Relaxed structures from a DFT study of an adlayer of (CH3)3CN on Mo/N-terminated β-Mo2N(001)

They can include metastable forms and reference structures, such as a clean host or a free molecule. Learned potentials proposed many of the starting structures, and made any amorphous part.

A slab (C24H54Mo108N60), relaxed in rev-vdW-DF2 with the first 108 atoms held:
246
Lattice="12.7318 0 0 0 12.7318 0 0 0 30" pbc="T T F"
Mo 2.132 0 6
Mo 6.376 0 6
Mo 10.62 0 6
Mo 2.132 4.244 6
Mo 6.376 4.244 6
Mo 10.62 4.244 6
Mo 2.132 8.488 6
Mo 6.376 8.488 6
Mo 10.62 8.488 6
N 0.01 0 6.094
N 4.254 0 6.094
N 8.498 0 6.094
N 0.01 4.244 6.094
N 4.254 4.244 6.094
N 8.498 4.244 6.094
N 0.01 8.488 6.094
N 4.254 8.488 6.094
N 8.498 8.488 6.094
Mo 0.01 2.122 6.189
Mo 4.254 2.122 6.189
Mo 8.498 2.122 6.189
Mo 0.01 6.366 6.189
Mo 4.254 6.366 6.189
Mo 8.498 6.366 6.189
Mo 0.01 10.61 6.189
Mo 4.254 10.61 6.189
Mo 8.498 10.61 6.189
Mo 2.132 2.122 7.997
Mo 6.376 2.122 7.997
Mo 10.62 2.122 7.997
Mo 2.132 6.366 7.997
Mo 6.376 6.366 7.997
Mo 10.62 6.366 7.997
Mo 2.132 10.61 7.997
Mo 6.376 10.61 7.997
Mo 10.62 10.61 7.997
N 2.132 0 8.091
N 6.376 0 8.091
N 10.62 0 8.091
N 2.132 4.244 8.091
N 6.376 4.244 8.091
N 10.62 4.244 8.091
N 2.132 8.488 8.091
N 6.376 8.488 8.091
N 10.62 8.488 8.091
Mo 0.01 0 8.185
Mo 4.254 0 8.185
Mo 8.498 0 8.185
Mo 0.01 4.244 8.185
Mo 4.254 4.244 8.185
Mo 8.498 4.244 8.185
Mo 0.01 8.488 8.185
Mo 4.254 8.488 8.185
Mo 8.498 8.488 8.185
Mo 0.01 2.122 9.993
Mo 4.254 2.122 9.993
Mo 8.498 2.122 9.993
Mo 0.01 6.366 9.993
Mo 4.254 6.366 9.993
Mo 8.498 6.366 9.993
Mo 0.01 10.61 9.993
Mo 4.254 10.61 9.993
Mo 8.498 10.61 9.993
N 2.132 2.122 10.088
N 6.376 2.122 10.088
N 10.62 2.122 10.088
N 2.132 6.366 10.088
N 6.376 6.366 10.088
N 10.62 6.366 10.088
N 2.132 10.61 10.088
N 6.376 10.61 10.088
N 10.62 10.61 10.088
Mo 2.132 0 10.182
Mo 6.376 0 10.182
Mo 10.62 0 10.182
Mo 2.132 4.244 10.182
Mo 6.376 4.244 10.182
Mo 10.62 4.244 10.182
Mo 2.132 8.488 10.182
Mo 6.376 8.488 10.182
Mo 10.62 8.488 10.182
Mo 0.01 0 11.99
Mo 4.254 0 11.99
Mo 8.498 0 11.99
Mo 0.01 4.244 11.99
Mo 4.254 4.244 11.99
Mo 8.498 4.244 11.99
Mo 0.01 8.488 11.99
Mo 4.254 8.488 11.99
Mo 8.498 8.488 11.99
N 0.01 2.122 12.084
N 4.254 2.122 12.084
N 8.498 2.122 12.084
N 0.01 6.366 12.084
N 4.254 6.366 12.084
N 8.498 6.366 12.084
N 0.01 10.61 12.084
N 4.254 10.61 12.084
N 8.498 10.61 12.084
Mo 2.132 2.122 12.178
Mo 6.376 2.122 12.178
Mo 10.62 2.122 12.178
Mo 2.132 6.366 12.178
Mo 6.376 6.366 12.178
Mo 10.62 6.366 12.178
Mo 2.132 10.61 12.178
Mo 6.376 10.61 12.178
Mo 10.62 10.61 12.178
Mo 10.612 0.011 14.035
Mo 10.629 4.237 14.027
Mo 6.371 4.278 13.994
Mo 2.139 12.711 14.029
N 8.489 0.016 14.062
N 0.011 4.233 14.072
N 4.231 4.24 14.053
N 8.483 4.261 14.1
N 0.019 8.489 14.071
N 4.265 8.481 14.071
N 8.499 8.498 14.073
N 0.014 12.725 14.13
N 4.273 12.721 14.055
Mo 6.388 0.022 14.203
Mo 4.254 2.106 14.21
Mo 2.117 4.216 14.219
Mo 4.369 6.393 14.168
Mo 8.492 6.373 14.227
Mo 12.671 6.369 14.176
Mo 6.394 8.446 14.214
Mo 2.127 8.458 14.188
Mo 10.632 8.49 14.159
Mo 0.03 10.617 14.241
Mo 4.133 10.594 14.155
Mo 8.602 10.612 14.17
Mo 0.014 2.11 14.258
Mo 8.485 2.13 14.253
Mo 6.335 2.129 15.941
Mo 10.63 2.135 15.898
Mo 10.574 6.355 15.902
Mo 10.66 10.617 15.908
Mo 2.133 2.091 15.962
Mo 6.129 6.373 16.02
Mo 2.225 10.606 15.95
N 10.604 0.008 16.127
N 6.328 4.237 16.085
N 10.644 4.242 16.111
Mo 4.194 4.422 16.053
Mo 0.096 4.533 16.09
Mo 0.043 8.202 16.085
Mo 4.28 8.668 16.087
Mo 8.507 8.758 16.084
Mo 4.304 12.495 16.052
Mo 8.437 12.46 16.079
N 2.153 12.719 16.122
Mo 2.197 6.36 16.229
Mo 6.368 10.602 16.203
Mo 8.461 4.125 16.3
N 2.149 8.528 16.313
N 10.643 8.492 16.272
Mo 0.012 0.103 16.387
N 6.37 0.084 16.359
N 2.138 4.147 16.355
N 6.402 8.432 16.351
N 4.436 10.605 17.23
N 0.349 6.378 17.344
N 4.253 6.12 17.356
N 8.192 10.619 17.356
N 8.419 3.676 18.018
H 10.524 6.942 18.026
N 0.118 0.418 18.13
H 10.828 10.242 18.061
H 8.65 1.007 18.229
H 10.776 5.165 18.334
H 2.538 1.286 18.449
H 4.581 3.613 18.39
H 10.192 1.87 18.476
H 1.454 2.72 18.462
H 9.291 8.383 18.533
H 10.373 11.945 18.476
H 6.581 5.232 18.613
H 2.725 9.064 18.65
H 2.079 10.717 18.552
C 11.018 6.182 18.674
C 12.533 6.42 18.734
C 4.26 10.582 18.71
C 10.222 10.892 18.743
H 6.478 2.008 18.76
H 2.958 4.217 18.828
C 4.461 5.778 18.81
H 5.134 8.62 18.814
H 12.32 8.595 18.765
C 8.742 10.482 18.754
C 9.221 1.631 18.941
H 3.787 12.699 18.862
C 1.799 1.849 19.046
C 4.027 4.323 19.038
H 6.29 6.957 18.952
H 6.271 9.945 18.963
C 2.852 10.084 19.031
H 5.517 12.325 19.021
H 0.197 4.334 19.089
C 8.42 2.903 19.225
C 5.944 5.937 19.172
H 7.665 8.615 19.222
C 8.686 9.012 19.207
H 2.643 6.844 19.253
C 5.281 9.607 19.268
C 4.507 11.981 19.281
H 7.594 12.258 19.328
C 0.588 0.964 19.382
H 11.857 2.58 19.368
C 0.045 7.794 19.377
H 1.112 8.018 19.473
C 6.988 2.49 19.616
C 0.374 5.293 19.598
H 10.536 6.323 19.656
C 3.607 6.65 19.738
H 10.69 10.723 19.729
H 1.448 5.396 19.767
C 8.034 11.375 19.803
H 9.405 1.048 19.853
H 2.308 2.219 19.95
H 6.399 3.357 19.929
H 4.074 7.609 19.967
C 12.258 1.834 20.065
H 4.21 4.008 20.081
H 2.656 10.074 20.116
H 1.884 12.074 20.061
H 10.108 3.917 20.178
H 9.114 8.901 20.219
H 6.102 5.755 20.25
H 7.24 10.846 20.339
H 11.434 1.216 20.443
H 7.014 1.765 20.447
C 9.052 3.7 20.383
H 12.321 7.843 20.381
H 5.233 9.514 20.366
H 4.401 11.996 20.379
C 0.976 12.589 20.374
H 8.52 4.653 20.518
H 0.164 11.85 20.457
H 12.602 5.255 20.578
H 8.756 11.72 20.561
H 3.424 6.138 20.696
H 12.71 2.365 20.918
H 8.991 3.124 21.319
H 1.155 0.295 21.369

A slab (C24H54Mo108N60), relaxed in rev-vdW-DF2 with the first 108 atoms held:
246
Lattice="12.7318 0 0 0 12.7318 0 0 0 30" pbc="T T F"
Mo 2.132 0 6
Mo 6.376 0 6
Mo 10.62 0 6
Mo 2.132 4.244 6
Mo 6.376 4.244 6
Mo 10.62 4.244 6
Mo 2.132 8.488 6
Mo 6.376 8.488 6
Mo 10.62 8.488 6
N 0.01 0 6.094
N 4.254 0 6.094
N 8.498 0 6.094
N 0.01 4.244 6.094
N 4.254 4.244 6.094
N 8.498 4.244 6.094
N 0.01 8.488 6.094
N 4.254 8.488 6.094
N 8.498 8.488 6.094
Mo 0.01 2.122 6.189
Mo 4.254 2.122 6.189
Mo 8.498 2.122 6.189
Mo 0.01 6.366 6.189
Mo 4.254 6.366 6.189
Mo 8.498 6.366 6.189
Mo 0.01 10.61 6.189
Mo 4.254 10.61 6.189
Mo 8.498 10.61 6.189
Mo 2.132 2.122 7.997
Mo 6.376 2.122 7.997
Mo 10.62 2.122 7.997
Mo 2.132 6.366 7.997
Mo 6.376 6.366 7.997
Mo 10.62 6.366 7.997
Mo 2.132 10.61 7.997
Mo 6.376 10.61 7.997
Mo 10.62 10.61 7.997
N 2.132 0 8.091
N 6.376 0 8.091
N 10.62 0 8.091
N 2.132 4.244 8.091
N 6.376 4.244 8.091
N 10.62 4.244 8.091
N 2.132 8.488 8.091
N 6.376 8.488 8.091
N 10.62 8.488 8.091
Mo 0.01 0 8.185
Mo 4.254 0 8.185
Mo 8.498 0 8.185
Mo 0.01 4.244 8.185
Mo 4.254 4.244 8.185
Mo 8.498 4.244 8.185
Mo 0.01 8.488 8.185
Mo 4.254 8.488 8.185
Mo 8.498 8.488 8.185
Mo 0.01 2.122 9.993
Mo 4.254 2.122 9.993
Mo 8.498 2.122 9.993
Mo 0.01 6.366 9.993
Mo 4.254 6.366 9.993
Mo 8.498 6.366 9.993
Mo 0.01 10.61 9.993
Mo 4.254 10.61 9.993
Mo 8.498 10.61 9.993
N 2.132 2.122 10.088
N 6.376 2.122 10.088
N 10.62 2.122 10.088
N 2.132 6.366 10.088
N 6.376 6.366 10.088
N 10.62 6.366 10.088
N 2.132 10.61 10.088
N 6.376 10.61 10.088
N 10.62 10.61 10.088
Mo 2.132 0 10.182
Mo 6.376 0 10.182
Mo 10.62 0 10.182
Mo 2.132 4.244 10.182
Mo 6.376 4.244 10.182
Mo 10.62 4.244 10.182
Mo 2.132 8.488 10.182
Mo 6.376 8.488 10.182
Mo 10.62 8.488 10.182
Mo 0.01 0 11.99
Mo 4.254 0 11.99
Mo 8.498 0 11.99
Mo 0.01 4.244 11.99
Mo 4.254 4.244 11.99
Mo 8.498 4.244 11.99
Mo 0.01 8.488 11.99
Mo 4.254 8.488 11.99
Mo 8.498 8.488 11.99
N 0.01 2.122 12.084
N 4.254 2.122 12.084
N 8.498 2.122 12.084
N 0.01 6.366 12.084
N 4.254 6.366 12.084
N 8.498 6.366 12.084
N 0.01 10.61 12.084
N 4.254 10.61 12.084
N 8.498 10.61 12.084
Mo 2.132 2.122 12.178
Mo 6.376 2.122 12.178
Mo 10.62 2.122 12.178
Mo 2.132 6.366 12.178
Mo 6.376 6.366 12.178
Mo 10.62 6.366 12.178
Mo 2.132 10.61 12.178
Mo 6.376 10.61 12.178
Mo 10.62 10.61 12.178
Mo 6.376 4.222 14.023
Mo 10.62 8.466 14.023
Mo 2.132 12.71 14.024
N 4.255 0.011 14.123
Mo 6.389 0.024 14.05
N 8.514 0.022 14.058
N 4.249 4.235 14.055
N 0.027 4.266 14.058
N 8.499 4.255 14.123
Mo 10.633 4.268 14.05
N 0.011 8.499 14.123
Mo 2.145 8.512 14.051
N 4.271 8.51 14.057
N 8.493 8.478 14.056
N 0.005 12.723 14.055
Mo 0.004 2.126 14.167
Mo 4.35 2.105 14.22
Mo 8.436 2.157 14.238
Mo 2.135 4.226 14.182
Mo 8.595 6.348 14.22
Mo 4.248 6.369 14.167
Mo 12.68 6.401 14.238
Mo 6.38 8.47 14.182
Mo 0.107 10.593 14.219
Mo 4.193 10.645 14.238
Mo 8.492 10.613 14.167
Mo 10.623 12.714 14.182
Mo 6.41 2.124 15.941
Mo 10.692 2.149 15.928
Mo 2.205 6.393 15.928
Mo 10.653 6.368 15.941
Mo 2.165 10.612 15.941
Mo 6.446 10.637 15.927
Mo 12.653 0.202 16.049
Mo 1.975 2.108 15.974
Mo 4.165 4.445 16.049
Mo 6.219 6.352 15.974
Mo 8.409 8.69 16.049
Mo 10.464 10.596 15.974
N 6.366 0.012 16.148
Mo 0.022 4.05 16.055
N 6.347 4.204 16.123
N 10.609 4.256 16.148
Mo 4.265 8.294 16.055
N 10.591 8.448 16.124
N 2.122 8.5 16.148
Mo 8.51 12.537 16.055
N 2.103 12.692 16.124
N 10.588 0.03 16.33
N 2.1 4.273 16.33
N 6.344 8.517 16.329
Mo 4.22 0.133 16.39
Mo 8.464 4.377 16.39
Mo 12.708 8.622 16.39
N 0.212 2.088 17.207
N 4.455 6.333 17.207
N 8.704 10.576 17.207
N 4.292 0.431 18.134
N 8.535 4.676 18.133
N 0.047 8.92 18.134
H 4.656 4.055 18.574
H 8.908 8.299 18.574
H 0.416 12.542 18.575
H 1.961 0.664 18.734
C 0.194 1.959 18.69
H 6.202 4.909 18.736
C 4.436 6.204 18.69
H 10.452 9.154 18.739
C 8.684 10.447 18.69
H 6.793 0.397 18.799
H 11.014 0.942 18.789
H 10.902 2.713 18.758
H 11.035 4.641 18.801
H 2.523 5.187 18.787
H 2.412 6.958 18.753
H 2.548 8.884 18.797
H 6.772 9.43 18.784
H 6.66 11.201 18.752
H 6.263 2.078 18.992
H 1.919 3.233 18.976
H 0.37 4.104 19.03
H 10.506 6.323 18.989
H 6.16 7.479 18.977
H 4.612 8.349 19.03
H 2.02 10.565 18.992
H 10.407 11.723 18.979
H 8.858 12.593 19.028
C 0.916 0.665 19.071
C 5.156 4.91 19.072
C 9.405 9.154 19.073
C 11.477 1.867 19.158
C 2.986 6.112 19.155
C 7.234 10.355 19.154
C 0.879 3.17 19.323
C 5.121 7.415 19.323
C 9.367 11.66 19.323
C 6.201 1.067 19.432
C 10.444 5.313 19.432
C 1.958 9.553 19.432
C 4.726 0.627 19.499
C 8.968 4.873 19.498
C 0.482 9.115 19.499
H 3.863 2.627 19.605
H 8.104 6.873 19.599
H 12.353 11.116 19.605
H 9.13 2.693 19.741
H 0.637 6.933 19.735
H 4.886 11.177 19.736
H 0.872 0.482 20.158
C 3.948 1.735 20.232
H 5.111 4.727 20.158
C 8.19 5.984 20.228
H 9.358 8.971 20.159
C 12.438 10.224 20.233
H 11.397 1.884 20.258
C 8.759 3.566 20.289
H 2.905 6.131 20.255
C 0.273 7.805 20.287
H 7.152 10.372 20.253
C 4.518 12.049 20.287
H 6.653 1.102 20.437
H 0.875 3.109 20.424
H 10.894 5.35 20.437
H 5.116 7.354 20.425
H 2.41 9.587 20.436
H 9.359 11.6 20.425
H 2.943 1.409 20.516
H 7.684 3.419 20.466
H 7.185 5.657 20.514
H 11.93 7.662 20.47
H 11.433 9.898 20.519
H 3.444 11.904 20.468
H 8.732 6.26 21.146
H 4.491 2.008 21.151
H 0.251 10.497 21.151
H 9.266 3.622 21.265
H 0.785 7.857 21.261
H 5.029 12.102 21.262

A slab (C24H54Mo108N60), relaxed in rev-vdW-DF2 with the first 108 atoms held:
246
Lattice="12.7318 0 0 0 12.7318 0 0 0 30" pbc="T T F"
Mo 2.132 0 6
Mo 6.376 0 6
Mo 10.62 0 6
Mo 2.132 4.244 6
Mo 6.376 4.244 6
Mo 10.62 4.244 6
Mo 2.132 8.488 6
Mo 6.376 8.488 6
Mo 10.62 8.488 6
N 0.01 0 6.094
N 4.254 0 6.094
N 8.498 0 6.094
N 0.01 4.244 6.094
N 4.254 4.244 6.094
N 8.498 4.244 6.094
N 0.01 8.488 6.094
N 4.254 8.488 6.094
N 8.498 8.488 6.094
Mo 0.01 2.122 6.189
Mo 4.254 2.122 6.189
Mo 8.498 2.122 6.189
Mo 0.01 6.366 6.189
Mo 4.254 6.366 6.189
Mo 8.498 6.366 6.189
Mo 0.01 10.61 6.189
Mo 4.254 10.61 6.189
Mo 8.498 10.61 6.189
Mo 2.132 2.122 7.997
Mo 6.376 2.122 7.997
Mo 10.62 2.122 7.997
Mo 2.132 6.366 7.997
Mo 6.376 6.366 7.997
Mo 10.62 6.366 7.997
Mo 2.132 10.61 7.997
Mo 6.376 10.61 7.997
Mo 10.62 10.61 7.997
N 2.132 0 8.091
N 6.376 0 8.091
N 10.62 0 8.091
N 2.132 4.244 8.091
N 6.376 4.244 8.091
N 10.62 4.244 8.091
N 2.132 8.488 8.091
N 6.376 8.488 8.091
N 10.62 8.488 8.091
Mo 0.01 0 8.185
Mo 4.254 0 8.185
Mo 8.498 0 8.185
Mo 0.01 4.244 8.185
Mo 4.254 4.244 8.185
Mo 8.498 4.244 8.185
Mo 0.01 8.488 8.185
Mo 4.254 8.488 8.185
Mo 8.498 8.488 8.185
Mo 0.01 2.122 9.993
Mo 4.254 2.122 9.993
Mo 8.498 2.122 9.993
Mo 0.01 6.366 9.993
Mo 4.254 6.366 9.993
Mo 8.498 6.366 9.993
Mo 0.01 10.61 9.993
Mo 4.254 10.61 9.993
Mo 8.498 10.61 9.993
N 2.132 2.122 10.088
N 6.376 2.122 10.088
N 10.62 2.122 10.088
N 2.132 6.366 10.088
N 6.376 6.366 10.088
N 10.62 6.366 10.088
N 2.132 10.61 10.088
N 6.376 10.61 10.088
N 10.62 10.61 10.088
Mo 2.132 0 10.182
Mo 6.376 0 10.182
Mo 10.62 0 10.182
Mo 2.132 4.244 10.182
Mo 6.376 4.244 10.182
Mo 10.62 4.244 10.182
Mo 2.132 8.488 10.182
Mo 6.376 8.488 10.182
Mo 10.62 8.488 10.182
Mo 0.01 0 11.99
Mo 4.254 0 11.99
Mo 8.498 0 11.99
Mo 0.01 4.244 11.99
Mo 4.254 4.244 11.99
Mo 8.498 4.244 11.99
Mo 0.01 8.488 11.99
Mo 4.254 8.488 11.99
Mo 8.498 8.488 11.99
N 0.01 2.122 12.084
N 4.254 2.122 12.084
N 8.498 2.122 12.084
N 0.01 6.366 12.084
N 4.254 6.366 12.084
N 8.498 6.366 12.084
N 0.01 10.61 12.084
N 4.254 10.61 12.084
N 8.498 10.61 12.084
Mo 2.132 2.122 12.178
Mo 6.376 2.122 12.178
Mo 10.62 2.122 12.178
Mo 2.132 6.366 12.178
Mo 6.376 6.366 12.178
Mo 10.62 6.366 12.178
Mo 2.132 10.61 12.178
Mo 6.376 10.61 12.178
Mo 10.62 10.61 12.178
Mo 6.386 0.018 14.035
N 4.245 4.231 14.05
Mo 10.63 4.261 14.035
Mo 2.142 8.505 14.034
N 8.489 8.475 14.05
N 0.001 12.719 14.049
N 4.256 0.004 14.133
N 8.51 0.022 14.05
Mo 6.373 4.226 14.061
N 8.5 4.247 14.133
N 0.023 4.266 14.05
N 0.012 8.491 14.133
N 4.266 8.51 14.05
Mo 10.617 8.47 14.061
Mo 2.129 12.713 14.061
Mo 0.009 2.127 14.165
Mo 4.336 2.099 14.226
Mo 8.431 2.156 14.223
Mo 2.134 4.229 14.176
Mo 8.58 6.343 14.227
Mo 4.253 6.371 14.165
Mo 12.674 6.4 14.223
Mo 6.378 8.473 14.176
Mo 0.092 10.587 14.226
Mo 4.187 10.644 14.224
Mo 8.496 10.615 14.165
Mo 10.622 12.716 14.176
Mo 6.388 2.128 15.949
Mo 10.744 2.145 15.938
Mo 2.256 6.389 15.939
Mo 10.632 6.373 15.949
Mo 2.144 10.616 15.949
Mo 6.5 10.633 15.938
Mo 12.688 0.193 16.039
Mo 1.965 2.104 15.987
Mo 0.055 4.064 16.043
Mo 4.2 4.437 16.04
Mo 6.209 6.348 15.987
Mo 4.3 8.307 16.043
Mo 8.444 8.681 16.04
Mo 10.454 10.592 15.987
Mo 8.544 12.551 16.043
N 6.395 0.017 16.117
N 10.64 4.261 16.118
N 2.152 8.505 16.117
N 6.369 4.217 16.167
N 10.614 8.461 16.167
N 2.125 12.705 16.167
N 10.618 0.01 16.321
N 2.129 4.254 16.321
N 6.374 8.498 16.321
Mo 4.255 0.105 16.396
Mo 8.5 4.349 16.397
Mo 0.012 8.591 16.396
N 0.065 2.125 17.192
N 4.308 6.369 17.192
N 8.552 10.615 17.192
N 4.412 0.421 18.136
N 8.658 4.665 18.136
N 0.171 8.904 18.136
H 5.91 2.63 18.241
H 10.149 6.881 18.24
H 1.661 11.12 18.241
H 6.909 1.156 18.547
H 11.155 5.409 18.534
H 2.665 9.648 18.539
H 10.858 0.844 18.571
H 10.557 2.596 18.639
H 2.377 5.083 18.578
H 2.071 6.834 18.645
H 6.61 9.339 18.573
H 6.316 11.092 18.644
C 12.667 2.019 18.677
H 4.545 4.147 18.679
C 4.183 6.263 18.678
H 8.775 8.392 18.678
C 8.424 10.509 18.677
H 0.289 12.633 18.682
H 1.778 0.855 18.788
H 6.03 5.106 18.786
H 10.265 9.344 18.784
C 6.158 1.836 18.976
C 11.196 1.782 19.024
H 12.669 4.181 18.97
C 2.714 6.023 19.029
C 10.404 6.085 18.97
H 4.183 8.425 18.971
C 1.914 10.324 18.973
C 6.953 10.276 19.027
H 8.429 12.67 18.97
C 0.736 0.803 19.13
H 3.362 2.587 19.095
C 4.989 5.05 19.128
H 7.607 6.827 19.109
C 9.224 9.292 19.127
H 11.849 11.066 19.105
H 1.524 3.408 19.159
H 5.772 7.654 19.153
H 10.016 11.896 19.159
C 9.135 5.295 19.349
C 4.884 1.053 19.35
C 0.454 3.285 19.355
C 4.702 7.53 19.353
C 0.645 9.535 19.35
C 8.945 11.774 19.355
H 6.612 2.344 19.843
H 10.862 6.591 19.836
H 2.37 10.831 19.84
C 3.807 1.996 19.906
C 8.059 6.234 19.914
C 12.298 10.473 19.912
H 11.04 1.708 20.114
H 2.561 5.949 20.119
H 6.799 10.2 20.116
H 0.711 0.678 20.226
H 4.963 4.923 20.224
H 9.2 9.166 20.223
H 10.431 3.792 20.294
H 1.941 8.032 20.296
H 6.167 12.275 20.304
H 3.012 1.421 20.396
H 0.301 3.246 20.446
H 7.268 5.654 20.406
H 4.555 7.49 20.446
H 11.506 9.891 20.401
H 8.793 11.734 20.447
C 5.211 0.044 20.47
H 8.686 3.52 20.538
C 9.473 4.286 20.465
H 0.196 7.76 20.54
C 0.982 8.526 20.467
H 4.42 12.015 20.543
H 4.247 2.676 20.652
H 8.5 6.911 20.66
H 0.005 11.15 20.66
H 5.271 0.577 21.432
H 9.532 4.816 21.428
H 1.042 9.057 21.43

A slab (C24H54Mo108N60), relaxed in rev-vdW-DF2 with the first 108 atoms held:
246
Lattice="12.7318 0 0 0 12.7318 0 0 0 30" pbc="T T F"
Mo 2.132 0 6
Mo 6.376 0 6
Mo 10.62 0 6
Mo 2.132 4.244 6
Mo 6.376 4.244 6
Mo 10.62 4.244 6
Mo 2.132 8.488 6
Mo 6.376 8.488 6
Mo 10.62 8.488 6
N 0.01 0 6.094
N 4.254 0 6.094
N 8.498 0 6.094
N 0.01 4.244 6.094
N 4.254 4.244 6.094
N 8.498 4.244 6.094
N 0.01 8.488 6.094
N 4.254 8.488 6.094
N 8.498 8.488 6.094
Mo 0.01 2.122 6.189
Mo 4.254 2.122 6.189
Mo 8.498 2.122 6.189
Mo 0.01 6.366 6.189
Mo 4.254 6.366 6.189
Mo 8.498 6.366 6.189
Mo 0.01 10.61 6.189
Mo 4.254 10.61 6.189
Mo 8.498 10.61 6.189
Mo 2.132 2.122 7.997
Mo 6.376 2.122 7.997
Mo 10.62 2.122 7.997
Mo 2.132 6.366 7.997
Mo 6.376 6.366 7.997
Mo 10.62 6.366 7.997
Mo 2.132 10.61 7.997
Mo 6.376 10.61 7.997
Mo 10.62 10.61 7.997
N 2.132 0 8.091
N 6.376 0 8.091
N 10.62 0 8.091
N 2.132 4.244 8.091
N 6.376 4.244 8.091
N 10.62 4.244 8.091
N 2.132 8.488 8.091
N 6.376 8.488 8.091
N 10.62 8.488 8.091
Mo 0.01 0 8.185
Mo 4.254 0 8.185
Mo 8.498 0 8.185
Mo 0.01 4.244 8.185
Mo 4.254 4.244 8.185
Mo 8.498 4.244 8.185
Mo 0.01 8.488 8.185
Mo 4.254 8.488 8.185
Mo 8.498 8.488 8.185
Mo 0.01 2.122 9.993
Mo 4.254 2.122 9.993
Mo 8.498 2.122 9.993
Mo 0.01 6.366 9.993
Mo 4.254 6.366 9.993
Mo 8.498 6.366 9.993
Mo 0.01 10.61 9.993
Mo 4.254 10.61 9.993
Mo 8.498 10.61 9.993
N 2.132 2.122 10.088
N 6.376 2.122 10.088
N 10.62 2.122 10.088
N 2.132 6.366 10.088
N 6.376 6.366 10.088
N 10.62 6.366 10.088
N 2.132 10.61 10.088
N 6.376 10.61 10.088
N 10.62 10.61 10.088
Mo 2.132 0 10.182
Mo 6.376 0 10.182
Mo 10.62 0 10.182
Mo 2.132 4.244 10.182
Mo 6.376 4.244 10.182
Mo 10.62 4.244 10.182
Mo 2.132 8.488 10.182
Mo 6.376 8.488 10.182
Mo 10.62 8.488 10.182
Mo 0.01 0 11.99
Mo 4.254 0 11.99
Mo 8.498 0 11.99
Mo 0.01 4.244 11.99
Mo 4.254 4.244 11.99
Mo 8.498 4.244 11.99
Mo 0.01 8.488 11.99
Mo 4.254 8.488 11.99
Mo 8.498 8.488 11.99
N 0.01 2.122 12.084
N 4.254 2.122 12.084
N 8.498 2.122 12.084
N 0.01 6.366 12.084
N 4.254 6.366 12.084
N 8.498 6.366 12.084
N 0.01 10.61 12.084
N 4.254 10.61 12.084
N 8.498 10.61 12.084
Mo 2.132 2.122 12.178
Mo 6.376 2.122 12.178
Mo 10.62 2.122 12.178
Mo 2.132 6.366 12.178
Mo 6.376 6.366 12.178
Mo 10.62 6.366 12.178
Mo 2.132 10.61 12.178
Mo 6.376 10.61 12.178
Mo 10.62 10.61 12.178
Mo 10.613 0.012 13.925
Mo 6.399 12.723 13.973
N 4.266 0.005 14.115
N 8.511 0.001 14.094
N 8.504 4.243 14.078
N 12.721 4.227 14.073
N 4.247 4.257 14.06
N -0.001 8.473 14.061
Mo 2.12 8.487 14.14
N 4.258 8.487 14.063
N 8.504 8.489 14.072
N 0.025 12.707 14.069
Mo 4.272 2.105 14.179
Mo 8.494 2.121 14.221
Mo 12.669 2.134 14.231
Mo 2.121 4.244 14.158
Mo 10.617 4.215 14.228
Mo 6.383 4.25 14.157
Mo 0.125 6.354 14.175
Mo 4.252 6.373 14.208
Mo 8.396 6.362 14.172
Mo 6.388 8.498 14.185
Mo 10.613 8.494 14.188
Mo 4.268 10.632 14.188
Mo 8.551 10.601 14.247
Mo 12.674 10.594 14.228
Mo 2.117 12.721 14.243
Mo 6.236 2.09 15.908
Mo 10.628 10.589 15.934
Mo 2.328 2.133 16.017
Mo 4.293 4.041 16.05
Mo 2.167 6.374 15.95
Mo 6.346 6.366 15.957
Mo 2.311 10.625 15.988
Mo 6.155 10.649 15.981
N 10.581 12.66 15.955
Mo 4.108 0.015 16.145
N 6.32 0.011 16.063
Mo 10.763 2.053 16.061
Mo 0.006 4.529 16.108
Mo 8.514 4.504 16.083
Mo 8.509 8.188 16.094
Mo 12.73 8.219 16.068
Mo 4.265 8.69 16.06
Mo 12.719 0.186 16.168
N 2.125 8.484 16.246
N 2.146 4.287 16.272
N 6.406 4.253 16.274
Mo 10.622 6.347 16.256
N 6.385 8.477 16.301
N 10.62 8.546 16.335
Mo 8.484 12.641 16.291
N 10.631 4.141 16.378
N 2.019 12.729 16.42
N 4.181 2.135 17.25
N 8.803 6.355 17.34
N 4.218 10.594 17.302
N 12.421 6.375 17.366
N 11.988 1.301 17.619
N 8.544 12.24 18.011
H 6.282 5.837 18.162
H 2.132 7.259 18.202
H 6.62 2.617 18.267
H 1.466 2.652 18.271
H 8.235 9.568 18.322
H 0.062 3.761 18.383
H 4 8.102 18.405
H 0.144 8.86 18.356
H 1.935 9.652 18.421
H 8.01 4.017 18.545
H 4.886 4.497 18.486
H 10.415 10.377 18.496
H 1.915 5.521 18.631
H 6.713 7.536 18.571
H 6.181 0.936 18.659
C 4.5 2.342 18.706
H 6.809 10.529 18.718
C 8.364 6.167 18.756
C 6.877 6.49 18.841
C 0.098 6.69 18.776
C 3.98 10.289 18.773
H 2.098 11.384 18.815
C 5.976 1.985 18.911
C 0.577 2.913 18.872
C 1.62 6.551 18.879
C 12.369 1.716 18.962
H 3.222 4.081 18.988
H 11.338 8.266 19.012
H 5.528 8.796 19.009
C 2.477 10.38 19.042
H 1.268 0.314 19.105
H 3.392 0.531 19.128
C 4.279 3.809 19.101
H 9.656 4.459 19.053
C 12.424 8.143 19.074
C 4.441 8.862 19.084
C 7.801 10.239 19.083
H 10.54 2.841 19.175
C 8.599 4.714 19.17
C 8.684 11.48 19.219
H 5.241 12.027 19.208
H 9.115 8.118 19.347
C 10.154 11.051 19.337
H 10.806 11.927 19.277
H 11.374 5.194 19.468
C 3.624 1.484 19.616
C 0.381 0.585 19.686
C 11.113 2.104 19.748
C 9.098 7.093 19.728
H 2.682 1.986 19.845
H 6.462 6.314 19.848
C 4.722 11.229 19.751
H 12.487 12.422 19.788
H 10.474 1.225 19.886
H 6.305 2.166 19.949
H 0.915 3.248 19.865
C 12.217 5.771 19.862
H 1.988 6.771 19.896
H 10.124 6.764 19.874
H 7.697 9.696 20.036
H 0.038 8.456 20.074
H 4.147 8.572 20.108
H 2.243 10.157 20.098
H 4.567 3.979 20.153
H 8.305 4.535 20.219
H 0.224 5.064 20.253
H 10.347 10.502 20.274
H 5.466 10.685 20.347
H 7.175 12.503 20.421
H 8.782 0.522 20.503
H 4.026 11.697 20.457
C 8.252 12.294 20.455
H 4.131 1.271 20.57
H 0.702 0.898 20.693
H 11.363 2.523 20.736
H 11.864 6.361 20.721
H 8.598 7.096 20.712
H 8.465 11.727 21.374
